Relaxed point defects in TlYO3 (R3c)

Each is one defect in a periodic cell, named by the atoms that it adds and removes. Nearby atoms may have rearranged, and its site needn't be the most stable one. Unless it was free, the lattice is the bulk crystal's, which may come from another functional.

Tl in place of one O atom (O35Tl13Y12, charge +3), loosely relaxed in r2SCAN:
60
Lattice="-2.8858 8.3307 -5.0598 -5.7716 6.6645 5.0598 5.7716 6.6645 5.0598" pbc="T T T"
Tl -2.63 12.026 -2.038
Y -2.794 8.249 -1.713
O -1.696 6.613 -0.87
O 1.204 11.667 -0.863
O -2.093 10.19 -0.811
O -4.503 11.779 -0.752
O -1.754 13.248 -0.527
Tl 0.001 10.002 -0.077
Tl -3.07 14.928 -0.018
Y 0.019 6.638 0.698
Y 2.861 11.635 0.724
Tl -0.489 2.527 0.784
Y -2.869 11.625 0.958
O -6.612 11.546 1.542
O -3.756 6.426 1.635
O -0.844 8.505 1.612
O -4.054 9.898 1.565
O 2.092 13.62 1.608
O -7.065 15.106 1.639
O 2.066 3.548 1.72
O -1.091 4.957 1.689
O 2.038 6.423 1.678
O 1.706 9.985 1.667
O -0.808 11.433 1.667
O -3.757 13.509 1.711
O -1.241 14.988 1.744
O -3.758 16.426 1.651
Tl 2.902 8.308 2.332
Tl -2.856 8.264 2.441
Tl 0.025 13.325 2.383
Tl -5.812 13.39 2.424
Y -5.766 10.058 2.949
Y -2.865 4.939 3.169
Y -0.033 9.983 3.224
Y 3.055 5.062 3.254
Y -2.897 14.965 3.311
O 1.042 8.226 4.08
O 0.853 11.854 4.122
O 0.884 14.83 4.059
O -1.97 19.652 4.123
O -2.185 6.813 4.207
O 3.808 6.927 4.233
O -4.723 8.411 4.229
O -2.077 9.769 4.153
O 3.793 9.779 4.163
O -4.959 11.763 4.178
O -1.707 13.278 4.151
O -4.971 14.777 4.158
O -2.059 16.858 4.168
Tl 0.013 16.688 4.802
Tl -2.91 11.649 4.99
Tl 2.844 11.637 4.965
Y 2.498 8.196 5.599
Y 0.006 13.332 5.687
Y -2.881 8.377 5.791
O -0.864 15.201 6.567
O 2.093 10.102 6.652
O -1.105 11.689 6.725
Tl 0.01 9.956 7.486
Tl 0.117 13.126 9.897

Tl in place of one O atom (O35Tl13Y12, charge +5), loosely relaxed in r2SCAN:
60
Lattice="-2.8858 8.3307 -5.0598 -5.7716 6.6645 5.0598 5.7716 6.6645 5.0598" pbc="T T T"
Tl -2.753 11.763 -1.846
Y -2.799 8.117 -1.639
O 0.762 8.094 -0.894
O 1.142 11.634 -0.882
O -1.668 6.482 -0.831
O -2.157 10.043 -0.673
O -4.591 11.751 -0.659
O -1.811 13.145 -0.483
Tl -0.008 9.999 -0.024
Tl -2.976 14.927 0.003
Tl 0.082 3.452 0.47
Y -0.008 6.707 0.724
Y 2.814 11.678 0.698
Y -2.92 11.595 1.114
O -6.66 11.558 1.513
O 1.997 6.311 1.618
O -4.095 9.81 1.566
O 2.033 13.653 1.619
O -3.733 16.427 1.645
O -3.729 6.426 1.653
O -0.82 8.498 1.676
O 1.732 9.987 1.716
O -0.829 11.391 1.717
O -3.791 13.51 1.749
O -1.231 15.036 1.737
O -7.124 15.104 1.69
O 1.891 3.413 1.784
O -0.989 4.88 1.806
Tl 2.788 8.209 2.321
Tl -0.028 13.32 2.36
Tl -5.844 13.369 2.411
Tl -2.847 8.266 2.48
Y -5.906 9.93 2.734
Y -2.929 4.959 3.246
Y 2.963 5.02 3.275
Y -0.018 9.96 3.28
Y -2.927 14.99 3.308
O 1.166 8.246 4.123
O 0.838 11.844 4.146
O -1.68 13.305 4.1
O 0.862 14.796 4.065
O -2.109 16.908 4.146
O -2.058 19.741 4.116
O -2.137 6.818 4.224
O 3.763 6.893 4.172
O -2.099 9.743 4.191
O -4.915 11.662 4.162
O -4.791 8.459 4.32
O 3.971 9.771 4.393
Tl -0.051 16.634 4.666
Tl 2.789 11.578 5.006
Tl -2.802 11.677 4.951
Y 2.674 8.225 5.638
Y 0.01 13.299 5.701
Y -2.85 8.291 5.829
O -1.012 15.125 6.478
O 2.126 10.113 6.705
O -1.194 11.637 6.685
Tl 0.006 9.972 7.471
Tl 0.035 13.222 9.975

Tl in place of one O atom (O35Tl13Y12, charge +4, atomic moments summing to 0.8 μB), loosely relaxed in r2SCAN:
60
Lattice="-2.8858 8.3307 -5.0598 -5.7716 6.6645 5.0598 5.7716 6.6645 5.0598" pbc="T T T"
Tl -2.766 11.679 -1.924
Y -2.811 8.153 -1.667
O -1.673 6.539 -0.86
O 1.153 11.637 -0.861
O -4.585 11.766 -0.658
O -2.125 10.026 -0.638
O -1.859 13.099 -0.557
Tl 0.013 9.979 -0.022
Tl -2.976 14.911 -0.014
Tl -0.033 3.3 0.554
Y -0.001 6.683 0.729
Y 2.825 11.676 0.707
Y -2.888 11.608 1.072
O -6.65 11.567 1.531
O -4.087 9.851 1.558
O 2.044 13.65 1.611
O 2.041 3.48 1.729
O -1.134 4.994 1.728
O -3.777 6.45 1.669
O 2.006 6.363 1.654
O -0.81 8.493 1.686
O 1.724 9.988 1.704
O -0.812 11.401 1.713
O -1.236 15 1.709
O -7.113 15.128 1.681
O -3.733 16.416 1.653
O -3.79 13.495 1.756
Tl 2.825 8.247 2.365
Tl -0.011 13.312 2.378
Tl -5.85 13.392 2.413
Tl -2.848 8.272 2.466
Y -5.873 9.962 2.782
Y -2.914 4.968 3.239
Y 2.956 5.006 3.274
Y -0.007 9.967 3.283
Y -2.912 14.976 3.305
O -1.714 13.262 4.114
O 0.846 14.806 4.051
O -2.044 19.726 4.13
O -2.124 6.812 4.229
O 3.763 6.887 4.193
O 1.147 8.247 4.151
O -2.08 9.749 4.166
O 0.855 11.852 4.154
O -4.983 14.739 4.163
O -2.104 16.888 4.158
O -4.749 8.43 4.252
O 3.873 9.766 4.278
O -4.988 11.579 4.274
Tl -0.038 16.659 4.702
Tl -2.851 11.64 5.002
Tl 2.818 11.613 5.028
Y 2.67 8.231 5.65
Y -0.011 13.305 5.701
Y -2.839 8.309 5.809
O -0.98 15.157 6.485
O 2.113 10.104 6.716
O -1.166 11.658 6.715
Tl 0.001 9.967 7.484
Tl 0.05 13.222 9.95
